Relaxed structures from a DFT study of these cases:
- an O vacancy with added H near the interface of amorphous Al2O3 on amorphous InGa3Zn2O8
- an O vacancy near the interface of amorphous Al2O3 on amorphous InGa3Zn2O8

They can include metastable forms and reference structures, such as a clean host or a free molecule. Learned potentials proposed many of the starting structures, and made any amorphous part.

A periodic cell (Al52Ga30HIn10O157Zn20, charge +3), relaxed in r2SCAN:
270
Lattice="11 0 0 0 11 0 0 0 25.3497" pbc="T T T"
Ga 8.427 3.808 0.179
O 7.842 9.365 0.324
O 0.403 9.924 0.332
In 2.547 3.813 0.389
Zn 7.248 0.269 0.566
Zn 3.684 0.643 0.738
Ga 5.666 5.191 0.943
O 9.054 5.443 0.936
O 5.693 7.16 0.868
Ga 9.648 9.15 0.893
Ga 3.488 7.292 1.073
O 5.847 3.175 1.216
In 0.053 6.192 1.164
O 3.753 5.349 1.33
O 1.596 7.706 1.266
O 9.008 2.828 1.646
Zn 10.95 2.908 1.694
O 0.464 1.038 1.779
O 3.095 2.297 1.753
Zn 1.548 9.665 1.949
O 3.406 10.097 1.869
O 9.946 7.801 2.248
O 9.115 10.495 2.198
O 6.335 0.411 2.285
O 0.796 4.521 2.355
Zn 8.406 6.422 2.437
Ga 6.094 2.166 2.693
O 6.02 5.395 2.86
O 3.998 7.72 2.883
Ga 10.402 0.393 3.139
Zn 4.252 4.614 3.226
O 7.392 7.885 3.186
Zn 8.749 3.603 3.341
Ga 5.723 7.205 3.267
In 7.423 9.958 3.382
Ga 2.892 2.001 3.537
Ga 4.009 9.895 3.585
O 0.481 9.821 3.664
O 4.683 2.737 3.902
Ga 10.655 8.108 3.92
O 8.9 5.34 4.034
O 0.934 6.784 4.015
O 7.25 2.539 4.125
Ga 1.183 4.884 4.11
O 9.979 1.845 4.237
O 3.012 0.365 4.279
Zn 2.731 7.257 4.372
O 5.617 9.676 4.42
O 1.778 3.009 4.577
O 3.154 5.309 4.709
O 8.582 10.639 5.016
O 3.248 8.887 5.182
Zn 1.77 10.239 5.187
Ga 8.331 1.46 5.308
O 5.724 7.09 5.302
Ga 5.68 2.713 5.546
In 7.659 5.929 5.538
O 9.759 7.907 5.497
Zn 10.724 2.878 5.809
O 0.476 4.707 5.849
O 6.171 4.461 6.027
Zn 4.623 5.725 6.088
Ga 5.061 8.836 6.09
O 6.676 1.312 6.316
In 2.397 3.842 6.53
Zn 10.614 6.325 6.538
O 9.011 2.552 6.646
O 0.553 10.25 6.64
O 4.137 2.62 6.698
In 8.931 9.422 6.681
O 4.651 10.483 7.047
O 8.829 5.953 7.22
O 6.863 9.016 7.175
O 1.234 7.054 7.372
O 0.946 2.525 7.452
H 6.623 4.342 7.484
Ga 6.425 10.861 7.566
Zn 1.289 0.642 7.691
O 3.624 5.214 7.682
O 4.341 7.994 7.843
Ga 0.78 8.75 7.751
O 8.409 0.037 8.15
Ga 4.318 1.814 8.324
In 7.909 2.274 8.397
O 10.031 8.849 8.407
O 6.695 4.216 8.497
Zn 2.763 6.887 8.641
Ga 3.814 9.81 8.607
O 2.981 0.657 8.741
O 6.014 1.276 8.819
O 2.04 9.31 8.926
Ga 4.916 4.684 8.983
Zn 8.833 5.316 9.017
In 6.048 7.906 9.139
Ga 0.18 2.822 9.161
O 9.444 3.417 9.42
O 0.05 0.894 9.532
O 4.215 3.141 9.648
O 5.425 9.814 9.693
O 1.477 3.974 9.8
O 7.802 7.109 9.836
Ga 9.387 10.98 9.789
O 4.916 6.213 9.946
Ga 9.472 7.941 9.912
O 10.25 6.32 10.078
Zn 1.78 0.024 10.265
O 8.117 1.181 10.511
Zn 6.165 0.415 10.646
O 2.314 6.893 10.68
Ga 2.85 3.263 10.881
O 9.628 9.511 10.947
In 0.721 5.442 11.194
O 2.908 9.854 11.28
O 2.224 1.644 11.437
In 9.078 2.672 11.705
Ga 4.164 6.416 11.705
Zn 7.606 6.325 11.766
Ga 2.135 8.367 11.923
O 10.889 3.614 12.02
O 3.432 4.63 11.999
O 5.151 1.133 12.102
O 8.06 4.512 12.087
O 5.866 7.141 12.194
Zn 3.576 0.154 12.552
O 10.174 1.054 12.757
Ga 0.958 1.437 12.821
Ga 9.735 9.114 12.831
O 8.339 7.892 12.857
O 0.506 8.305 12.885
O 3.359 7.51 13.035
O 0.69 5.653 13.269
Ga 6.093 1.92 13.444
Ga 6.585 8.33 13.481
O 1.873 10.974 13.511
O 7.949 2.152 13.59
O 5.919 3.736 13.66
O 6.488 10.128 13.747
Al 0.124 4.077 13.83
Al 7.76 4.137 13.814
Zn 4.039 4.17 13.757
O 1.336 2.767 13.965
Al 0.684 7.086 14.238
O 9.671 10.042 14.402
O 9.479 4.053 14.534
Ga 9.372 0.966 14.566
O 7.445 5.665 14.741
Al 3.691 7.54 14.87
O 4.153 5.74 15
O 5.474 1.41 15.145
O 5.735 7.652 15.052
O 3.367 9.346 15.104
O 10.28 7.314 15.233
Al 1.988 10.482 15.182
O 2.031 6.862 15.299
Al 6.435 10.89 15.318
O 3.258 3.46 15.497
Al 5.836 5.827 15.615
Al 8.736 6.523 15.7
O 10.521 1.935 15.809
Al 1.475 2.532 15.776
O 0.788 4.312 15.77
Al 2.482 5.169 15.84
O 8.042 0.399 15.897
Al 9.94 9.016 15.901
O 2.296 0.981 16.033
O 8.272 8.255 16.079
O 0.651 9.67 16.055
Al 4.766 2.751 16.186
Al 9.822 3.597 16.346
O 5.82 4.17 16.472
O 5.744 9.831 16.516
Al 6.61 8.253 16.73
Al 4.079 9.391 16.749
O 8.129 2.896 16.928
O 9.016 5.214 16.889
O 4.067 7.665 16.981
O 6.717 6.416 17.154
Al 7.354 4.446 17.349
Al 8.033 1.239 17.473
O 2.614 5.32 17.582
O 4.353 1.989 17.681
O 1.593 2.606 17.747
O 2.919 10.224 17.653
Al 1.158 9.638 17.799
Al 2.731 1.057 17.918
Al 2.924 6.986 18.146
O 10.374 3.499 18.177
O 10.277 9.142 18.177
O 6.603 0.652 18.333
O 1.474 7.974 18.258
Al 1.293 4.353 18.386
O 9.432 0.847 18.49
O 6.929 8.576 18.456
O 0.973 0.251 18.595
Al 10.991 1.843 18.556
O 0.217 5.74 18.646
Al 7.339 6.874 18.917
Al 9.548 5.072 18.964
Al 10.832 7.46 18.994
O 7.59 4.799 19.071
O 9.081 6.877 19.081
Al 5.204 1.594 19.22
Al 6.475 10.103 19.376
Al 9.548 10.286 19.38
O 3.468 0.964 19.687
O 4.833 9.375 19.678
O 3.578 6.809 19.759
O 6.04 2.942 20.148
O 2.05 4.241 20.067
O 6.085 6.481 20.115
O 8.046 10.081 20.249
O 0.579 1.937 20.261
Al 1.099 0.184 20.491
Al 6.261 4.732 20.522
O 5.8 0.489 20.637
O 2.212 9.759 20.62
O 9.871 4.716 20.697
O 0.258 7.524 20.723
Al 5.015 7.855 20.651
Al 3.886 10.504 20.683
Al 3.065 5.52 20.825
O 10.538 10.382 20.81
Al 1.465 3.037 21.247
O 4.501 4.664 21.445
Al 6.667 1.834 21.473
Al 1.834 8.157 21.543
Al 0.15 5.83 21.55
O 6.33 8.594 21.708
O 1.907 6.264 21.917
O 3.703 8.156 21.915
Al 7.729 9.556 21.914
O 8.354 2.317 21.95
O 7.305 4.876 22.04
Al 8.967 4.144 22.123
O 1.137 0.438 22.303
O 2.833 2.459 22.274
O 0.574 3.998 22.38
O 4.038 10.918 22.514
Al 10.758 10.193 22.612
Al 4.263 3.415 22.675
O 9.23 9.052 22.742
O 7.243 0.077 22.899
O 5.737 2.447 22.867
O 9.952 5.997 22.861
Al 2.619 0.837 23.061
O 0.977 8.864 23.068
Al 8.594 1.371 23.469
Al 6.718 5.772 23.452
Al 4.327 7.901 23.51
Al 5.511 10.763 23.512
O 5.148 6.397 23.62
Al 9.388 7.468 23.564
O 10.088 0.475 23.927
O 9.387 3.657 23.895
Al 0.135 4.014 24.04
O 7.714 7.115 24.078
O 5.467 9.134 24.226
O 4.168 3.484 24.454
O 2.258 0.614 24.746
O 3.023 7.979 24.709
Al 5.822 2.598 24.76
O 6.76 4.553 24.819
Al 1.209 8.421 24.799
O 7.63 1.943 24.868
O 5.308 0.809 24.962
O 1.084 5.174 24.981
O 10.417 7.762 24.992
O 0.628 2.644 25.102
Al 6.673 8.161 25.089
Al 0.526 0.779 25.251

A periodic cell (Al52Ga30HIn10O157Zn20, charge +2, net moment 1 μB), relaxed in r2SCAN:
270
Lattice="11 0 0 0 11 0 0 0 25.3497" pbc="T T T"
Ga 8.411 3.822 0.147
O 7.833 9.371 0.277
O 0.356 9.894 0.306
In 2.554 3.855 0.381
Zn 7.345 0.303 0.604
Zn 3.664 0.645 0.724
O 5.604 7.145 0.726
Ga 9.612 9.114 0.898
Ga 5.67 5.224 0.964
O 8.986 5.405 1.041
Ga 3.513 7.312 1.068
O 5.848 3.206 1.209
In 0.002 6.181 1.191
O 1.575 7.689 1.239
O 3.746 5.351 1.349
O 9.096 2.721 1.483
Zn 0.034 2.884 1.629
O 0.469 1.003 1.748
O 3.07 2.308 1.724
O 3.385 10.079 1.822
Zn 1.529 9.648 1.913
O 9.056 10.506 2.155
O 6.321 0.436 2.26
O 0.805 4.501 2.333
O 9.897 7.783 2.279
Zn 8.335 6.389 2.587
Ga 6.065 2.185 2.683
O 6.011 5.445 2.874
O 4.003 7.735 2.878
Ga 10.377 0.365 3.089
Zn 8.855 3.511 3.144
O 7.302 7.925 3.109
Zn 4.246 4.645 3.245
In 7.351 9.966 3.388
Ga 2.835 2.014 3.503
Ga 5.692 7.208 3.487
O 0.455 9.827 3.614
Ga 3.952 9.879 3.552
O 4.646 2.725 3.89
Ga 10.681 8.105 3.924
O 7.293 2.595 4.027
O 9.031 5.176 4.005
O 0.949 6.77 3.958
Ga 1.156 4.881 4.099
O 2.963 0.376 4.222
O 9.971 1.803 4.219
Zn 2.753 7.231 4.383
O 5.542 9.736 4.439
O 1.714 2.987 4.578
O 3.12 5.269 4.732
O 8.547 10.649 4.99
O 3.12 8.931 5.149
Ga 8.276 1.479 5.219
Zn 1.694 10.302 5.16
O 5.404 7.206 5.348
Ga 5.511 2.63 5.572
O 9.96 7.998 5.586
Zn 10.802 2.788 5.734
O 0.435 4.714 5.84
In 8.146 4.814 5.79
O 6.119 4.346 6.031
Zn 4.672 5.703 6.148
Ga 4.871 8.876 6.094
O 6.626 1.285 6.206
O 8.852 2.825 6.476
In 2.353 3.902 6.558
Zn 10.679 6.378 6.571
O 4.029 2.581 6.735
In 8.902 9.424 6.665
O 0.538 10.333 6.652
O 4.59 10.501 7.08
O 6.869 9.075 7.235
O 8.95 5.882 7.309
O 0.886 2.528 7.437
O 1.251 7.112 7.433
H 6.49 4.28 7.527
Ga 6.389 10.891 7.498
Zn 1.363 0.662 7.719
O 3.634 5.22 7.725
Ga 0.749 8.815 7.743
O 4.281 8.053 7.912
O 8.472 0.18 8.057
Ga 4.312 1.855 8.392
In 7.917 2.297 8.418
O 6.653 4.205 8.525
O 10.001 8.95 8.456
Zn 2.767 6.924 8.678
Ga 3.799 9.838 8.698
O 2.992 0.701 8.83
O 6.023 1.278 8.776
O 1.982 9.399 8.943
Ga 4.905 4.728 9.057
Zn 8.916 5.345 9.131
In 6.082 7.946 9.088
Ga 0.191 2.824 9.179
O 9.447 3.415 9.43
O 0.058 0.92 9.575
O 4.247 3.164 9.723
Ga 9.406 10.971 9.73
O 1.492 3.978 9.808
O 5.415 9.817 9.755
O 7.821 7.125 9.86
O 4.938 6.27 9.986
Ga 9.479 7.985 9.954
O 10.289 6.38 10.155
Zn 1.732 0.022 10.301
O 8.126 1.163 10.507
Zn 6.203 0.402 10.641
O 2.329 6.923 10.713
Ga 2.849 3.271 10.915
O 9.633 9.55 10.986
In 0.763 5.457 11.223
O 2.91 9.866 11.286
O 2.235 1.653 11.48
In 9.085 2.655 11.709
Ga 4.174 6.454 11.73
Zn 7.612 6.335 11.773
O 10.889 3.63 12.029
O 3.409 4.663 12.021
Ga 2.133 8.393 11.955
O 5.174 1.143 12.093
O 8.072 4.513 12.092
O 5.88 7.107 12.274
Zn 3.588 0.18 12.531
O 10.179 1.065 12.799
Ga 0.965 1.436 12.849
O 8.355 7.896 12.892
O 0.513 8.327 12.928
Ga 9.736 9.137 12.858
O 3.366 7.541 13.064
O 0.692 5.666 13.303
Ga 6.098 1.927 13.443
Ga 6.602 8.331 13.509
O 1.891 10.976 13.521
O 7.951 2.162 13.603
O 5.921 3.745 13.67
Al 0.116 4.085 13.831
Al 7.765 4.142 13.816
Zn 4.046 4.19 13.761
O 6.492 10.128 13.765
O 1.322 2.776 13.987
Al 0.686 7.101 14.268
O 9.671 10.049 14.443
O 9.481 4.06 14.55
Ga 9.374 0.97 14.59
O 7.449 5.665 14.756
Al 3.698 7.553 14.89
O 4.155 5.75 15.014
O 5.47 1.416 15.146
O 5.739 7.659 15.082
O 3.382 9.357 15.13
Al 2.004 10.489 15.19
O 2.038 6.873 15.323
O 10.291 7.318 15.277
Al 6.429 10.898 15.328
O 3.257 3.47 15.501
Al 5.839 5.832 15.621
Al 8.739 6.531 15.71
O 10.521 1.94 15.839
Al 1.47 2.542 15.79
O 0.789 4.319 15.803
Al 2.486 5.176 15.848
O 8.032 0.415 15.908
Al 9.945 9.022 15.946
O 2.297 0.991 16.04
O 8.268 8.257 16.091
O 0.668 9.674 16.057
Al 4.764 2.757 16.184
Al 9.822 3.606 16.355
O 5.815 4.174 16.478
O 5.748 9.839 16.533
Al 6.608 8.255 16.74
Al 4.086 9.399 16.776
O 8.125 2.908 16.938
O 9.014 5.221 16.902
O 4.067 7.673 17.002
O 6.714 6.414 17.166
Al 7.348 4.457 17.352
Al 8.02 1.252 17.481
O 2.616 5.324 17.591
O 4.35 1.995 17.68
O 2.919 10.239 17.663
O 1.592 2.61 17.756
Al 1.166 9.65 17.796
Al 2.729 1.069 17.921
Al 2.912 6.993 18.149
O 10.257 9.149 18.137
O 10.375 3.507 18.181
O 6.595 0.653 18.334
O 1.464 7.987 18.257
Al 1.273 4.362 18.369
O 9.425 0.858 18.488
Al 10.984 1.848 18.549
O 6.922 8.574 18.467
O 0.959 0.255 18.591
O 0.203 5.755 18.614
Al 7.328 6.873 18.927
Al 9.54 5.083 18.954
Al 10.823 7.465 18.981
O 7.586 4.806 19.074
O 9.072 6.888 19.088
Al 5.199 1.592 19.216
Al 6.461 10.1 19.386
Al 9.54 10.292 19.362
O 3.46 0.971 19.686
O 4.809 9.379 19.653
O 3.555 6.819 19.765
O 6.046 2.934 20.133
O 2.014 4.256 20.059
O 6.057 6.472 20.102
O 8.044 10.105 20.237
O 0.562 1.936 20.259
Al 1.082 0.186 20.487
Al 6.242 4.725 20.513
O 5.788 0.484 20.63
Al 4.998 7.858 20.639
O 2.193 9.766 20.604
O 9.876 4.714 20.679
O 0.258 7.522 20.705
Al 3.87 10.501 20.678
Al 3.048 5.519 20.819
O 10.529 10.367 20.793
Al 1.444 3.045 21.237
O 4.475 4.628 21.398
Al 6.661 1.831 21.467
Al 0.143 5.835 21.544
Al 1.825 8.164 21.534
O 6.333 8.607 21.644
O 8.347 2.326 21.941
O 1.902 6.272 21.919
O 3.686 8.2 21.897
Al 7.718 9.569 21.898
O 7.292 4.875 22.021
Al 8.961 4.171 22.112
O 1.116 0.428 22.297
O 2.805 2.457 22.268
O 0.566 4.017 22.371
O 4.025 10.933 22.498
Al 10.74 10.181 22.601
Al 4.244 3.409 22.656
O 9.21 9.054 22.73
O 5.719 2.451 22.848
O 9.908 6.013 22.816
O 7.223 0.088 22.876
Al 2.6 0.831 23.055
O 0.948 8.846 23.059
Al 8.573 1.367 23.449
Al 6.686 5.773 23.427
O 5.108 6.383 23.46
Al 4.303 7.897 23.49
Al 5.49 10.786 23.514
Al 9.355 7.469 23.552
O 10.064 0.471 23.905
O 9.384 3.682 23.881
Al 0.137 3.984 24.033
O 7.681 7.116 24.058
O 5.453 9.139 24.178
O 4.152 3.499 24.431
O 2.239 0.555 24.729
O 3.003 7.962 24.688
O 7.601 1.948 24.835
Al 5.801 2.61 24.75
O 6.738 4.566 24.798
Al 1.186 8.386 24.793
O 5.272 0.835 24.947
O 0.658 2.607 25.047
O 1.034 5.164 24.988
O 10.379 7.723 24.992
Al 6.651 8.179 25.067
Al 0.511 0.744 25.223

A periodic cell (Al52Ga30HIn10O157Zn20, charge +1), relaxed in r2SCAN:
270
Lattice="11 0 0 0 11 0 0 0 25.3497" pbc="T T T"
Ga 8.362 3.878 0.222
O 7.879 9.374 0.239
O 0.311 9.917 0.325
In 2.526 3.914 0.428
Zn 7.528 0.307 0.683
Zn 3.614 0.649 0.689
O 5.609 7.219 0.769
Ga 5.551 5.251 0.944
Ga 9.604 9.097 0.929
O 8.954 5.456 1.098
Ga 3.468 7.362 1.059
O 5.814 3.167 1.222
O 3.697 5.474 1.199
In 10.973 6.197 1.171
O 1.535 7.727 1.213
O 8.977 2.796 1.614
O 2.996 2.288 1.665
Zn 10.926 2.917 1.682
O 0.391 1.033 1.767
O 3.34 10.139 1.849
Zn 1.501 9.667 1.927
O 6.267 0.292 2.173
O 9.003 10.527 2.177
O 0.791 4.529 2.303
O 9.876 7.772 2.307
Ga 5.989 2.028 2.611
Zn 8.303 6.372 2.705
O 6.022 5.491 2.79
O 3.961 7.848 2.876
Ga 10.333 0.381 3.122
O 7.272 7.976 3.15
Zn 8.638 3.515 3.317
Ga 2.788 1.983 3.438
Ga 5.643 7.243 3.376
In 7.308 9.996 3.482
O 0.407 9.833 3.617
Ga 3.914 9.89 3.586
O 4.616 2.508 3.847
Zn 4.728 4.521 3.8
O 1.046 6.833 3.95
Ga 10.708 8.085 3.93
O 7.18 2.295 4.044
Ga 1.318 4.92 4.027
O 2.861 0.36 4.22
O 8.728 5.165 4.207
O 9.929 1.794 4.261
O 1.718 2.988 4.509
Zn 2.866 7.223 4.509
O 5.484 9.921 4.569
O 3.152 5.244 4.683
O 8.561 10.617 5.065
O 5.292 7.248 5.244
Zn 1.637 10.275 5.169
Ga 8.281 1.437 5.329
O 3.133 8.977 5.253
Ga 5.545 2.427 5.529
O 5.9 4.265 5.515
O 9.921 7.94 5.56
Zn 10.681 3.005 5.671
O 0.536 4.774 5.742
In 7.824 4.971 6.072
Ga 4.915 8.917 6.151
Zn 4.832 5.784 6.328
O 6.654 1.224 6.43
O 8.802 2.929 6.382
In 2.388 3.801 6.469
Zn 10.754 6.37 6.511
O 0.454 10.276 6.648
O 4.048 2.447 6.653
In 8.962 9.382 6.717
O 6.81 9.033 7.154
O 0.751 2.576 7.33
O 9.162 5.75 7.395
O 1.334 7.127 7.401
O 4.599 10.621 7.534
Zn 1.219 0.688 7.615
O 3.531 5.135 7.665
O 6.312 5.652 7.766
Ga 0.857 8.81 7.774
Ga 6.538 10.839 7.757
O 4.321 7.993 7.88
Ga 4.222 1.53 8.226
O 8.427 10.989 8.196
In 7.866 2.815 8.367
O 10.1 8.786 8.429
Zn 2.792 6.744 8.639
O 2.564 1.271 8.845
Ga 5.04 4.733 8.814
O 2.108 9.578 8.85
In 6.264 7.557 8.866
Ga 3.977 9.504 9.002
O 5.779 0.973 9.214
Ga 0.338 2.761 9.161
Zn 9.255 5.335 9.232
O 4.492 3.134 9.51
O 0.018 0.897 9.631
H 6.154 1.795 9.577
O 9.644 3.392 9.56
Ga 9.357 0.012 9.849
O 1.617 3.947 9.781
O 8.014 7.033 9.902
O 5.659 9.391 9.905
O 4.936 6.156 9.97
Ga 9.633 7.945 9.995
Zn 1.811 0.088 10.226
O 10.521 6.388 10.279
Ga 3.077 3.194 10.695
O 2.412 6.944 10.67
O 8.079 0.953 10.794
O 9.752 9.517 10.995
Zn 6.348 10.874 11.029
O 3.053 9.857 11.169
In 0.988 5.347 11.271
O 2.387 1.682 11.5
In 9.143 2.609 11.684
Ga 4.268 6.392 11.689
Zn 7.714 6.281 11.753
O 3.418 4.606 11.947
Ga 2.232 8.394 11.914
O 5.249 1.048 12.124
O 0.001 3.536 12.076
O 8.169 4.465 12.102
O 5.969 6.969 12.309
Zn 3.588 0.228 12.508
O 10.24 1.054 12.817
Ga 1.01 1.53 12.777
O 8.446 7.851 12.897
O 0.621 8.331 12.927
Ga 9.817 9.115 12.855
O 3.454 7.52 13.015
O 0.75 5.639 13.321
Ga 6.147 1.933 13.42
O 1.901 10.98 13.446
Ga 6.68 8.238 13.49
O 7.996 2.164 13.638
O 5.945 3.741 13.632
Zn 4.046 4.156 13.71
O 6.566 10.057 13.683
Al 7.822 4.109 13.812
Al 0.172 4.065 13.862
O 1.38 2.76 14.027
Al 0.743 7.094 14.257
O 9.709 10.023 14.44
Ga 9.431 0.954 14.584
O 9.534 4.06 14.571
O 7.493 5.636 14.746
Al 3.747 7.532 14.848
O 4.19 5.721 14.981
O 5.516 1.382 15.116
O 5.772 7.626 15.059
O 3.404 9.343 15.084
Al 2.021 10.482 15.119
O 2.095 6.861 15.307
O 10.342 7.3 15.268
Al 6.48 10.857 15.252
O 3.305 3.451 15.495
Al 5.874 5.794 15.59
Al 8.791 6.5 15.687
Al 1.516 2.523 15.805
O 0.839 4.309 15.823
Al 2.537 5.159 15.842
O 8.063 0.386 15.881
O 10.553 1.924 15.861
Al 9.979 8.999 15.949
O 2.33 0.959 16.018
O 0.711 9.659 16.025
O 8.297 8.217 16.072
Al 4.807 2.72 16.158
Al 9.845 3.586 16.365
O 5.854 4.14 16.448
O 5.784 9.815 16.466
Al 6.628 8.225 16.715
Al 4.115 9.396 16.726
O 8.149 2.889 16.941
O 9.035 5.205 16.905
O 4.1 7.673 16.985
O 6.718 6.386 17.153
Al 7.366 4.443 17.349
Al 8.033 1.223 17.456
O 2.647 5.318 17.59
O 4.384 1.974 17.659
O 1.628 2.591 17.745
O 2.966 10.221 17.653
Al 1.211 9.643 17.76
Al 2.764 1.048 17.908
Al 2.941 6.993 18.135
O 10.269 9.139 18.088
O 10.406 3.496 18.178
O 1.483 7.98 18.232
O 6.61 0.632 18.318
Al 1.286 4.355 18.352
O 6.923 8.561 18.442
O 9.442 0.835 18.462
Al 0.005 1.827 18.52
O 0.986 0.237 18.565
O 0.213 5.752 18.59
Al 9.549 5.083 18.944
Al 7.332 6.857 18.914
Al 10.839 7.46 18.954
O 7.596 4.803 19.069
O 9.08 6.891 19.066
Al 5.221 1.585 19.209
Al 9.545 10.27 19.335
Al 6.468 10.084 19.373
O 3.48 0.966 19.669
O 4.818 9.372 19.655
O 3.55 6.815 19.764
O 6.051 2.935 20.133
O 1.99 4.254 20.064
O 6.054 6.464 20.087
O 0.568 1.923 20.231
O 8.05 10.089 20.218
Al 1.086 0.175 20.466
Al 6.239 4.724 20.525
O 5.801 0.485 20.62
Al 4.998 7.85 20.64
O 2.203 9.763 20.594
O 9.865 4.73 20.67
O 0.268 7.527 20.679
Al 3.88 10.503 20.673
Al 3.034 5.515 20.818
O 10.536 10.351 20.763
Al 1.406 3.041 21.242
O 4.464 4.633 21.404
Al 6.659 1.835 21.483
Al 0.124 5.851 21.531
Al 1.822 8.168 21.532
O 6.34 8.593 21.629
O 1.881 6.262 21.919
O 3.683 8.188 21.898
Al 7.704 9.581 21.888
O 8.343 2.355 21.966
O 7.277 4.894 22.036
Al 8.963 4.215 22.14
O 1.103 0.435 22.267
O 2.781 2.469 22.266
O 0.49 3.982 22.381
O 4.011 10.941 22.486
Al 10.726 10.197 22.586
Al 4.223 3.417 22.674
O 9.197 9.07 22.716
O 9.874 6.042 22.783
O 7.204 0.112 22.851
O 5.71 2.471 22.852
Al 2.578 0.836 23.047
O 0.928 8.859 23.046
Al 8.546 1.376 23.461
Al 6.664 5.779 23.453
O 5.089 6.401 23.494
Al 4.298 7.924 23.502
Al 5.474 10.813 23.523
Al 9.331 7.489 23.55
O 10.045 0.485 23.89
O 9.328 3.752 23.938
Al 0.096 3.974 24.058
O 7.665 7.122 24.063
O 5.47 9.158 24.16
O 4.118 3.507 24.441
O 2.174 0.553 24.708
O 2.989 8.055 24.682
Al 5.765 2.603 24.775
O 6.692 4.582 24.837
Al 1.164 8.424 24.791
O 5.188 0.866 24.912
O 7.593 1.923 24.869
O 0.995 5.178 24.966
O 10.365 7.735 24.982
O 0.573 2.616 25.091
Al 6.655 8.206 25.081
Al 0.467 0.769 25.245
